Relaxed crystal structures

Mg2C (Fm-3m), relaxed in HSE06:
{"group": "Fm-3m", "cell": {"a": 5.412}, "sites": [["Mg", "8c", 0.25, 0.25, 0.25], ["C", "4a", 0, 0, 0]]}

Rb2Se (Fm-3m), relaxed in HSE06:
{"group": "Fm-3m", "cell": {"a": 8.065}, "sites": [["Rb", "8c", 0.25, 0.25, 0.25], ["Se", "4a", 0, 0, 0]]}

Rb2O (Fm-3m), relaxed in HSE06:
{"group": "Fm-3m", "cell": {"a": 6.773}, "sites": [["Rb", "8c", 0.25, 0.25, 0.25], ["O", "4a", 0, 0, 0]]}

PoO2 (Fm-3m), relaxed in HSE06:
{"group": "Fm-3m", "cell": {"a": 5.425}, "sites": [["Po", "4a", 0, 0, 0], ["O", "8c", 0.25, 0.25, 0.25]]}

PoO2 (Pbca), relaxed in HSE06:
{"group": "Pbca", "cell": {"a": 5.7, "b": 5.957, "c": 10.796}, "sites": [["Po", "8c", 0.027, 0.1363, 0.1377], ["O", "8c", 0.1423, 0.6475, 0.5445], ["O", "8c", 0.2487, 0.5366, 0.7834]]}

RaF2 (Fm-3m), relaxed in HSE06:
{"group": "Fm-3m", "cell": {"a": 6.401}, "sites": [["Ra", "4a", 0, 0, 0], ["F", "8c", 0.25, 0.25, 0.25]]}

CaF2 (Fm-3m), relaxed in HSE06:
{"group": "Fm-3m", "cell": {"a": 5.468}, "sites": [["Ca", "4a", 0, 0, 0], ["F", "8c", 0.25, 0.25, 0.25]]}
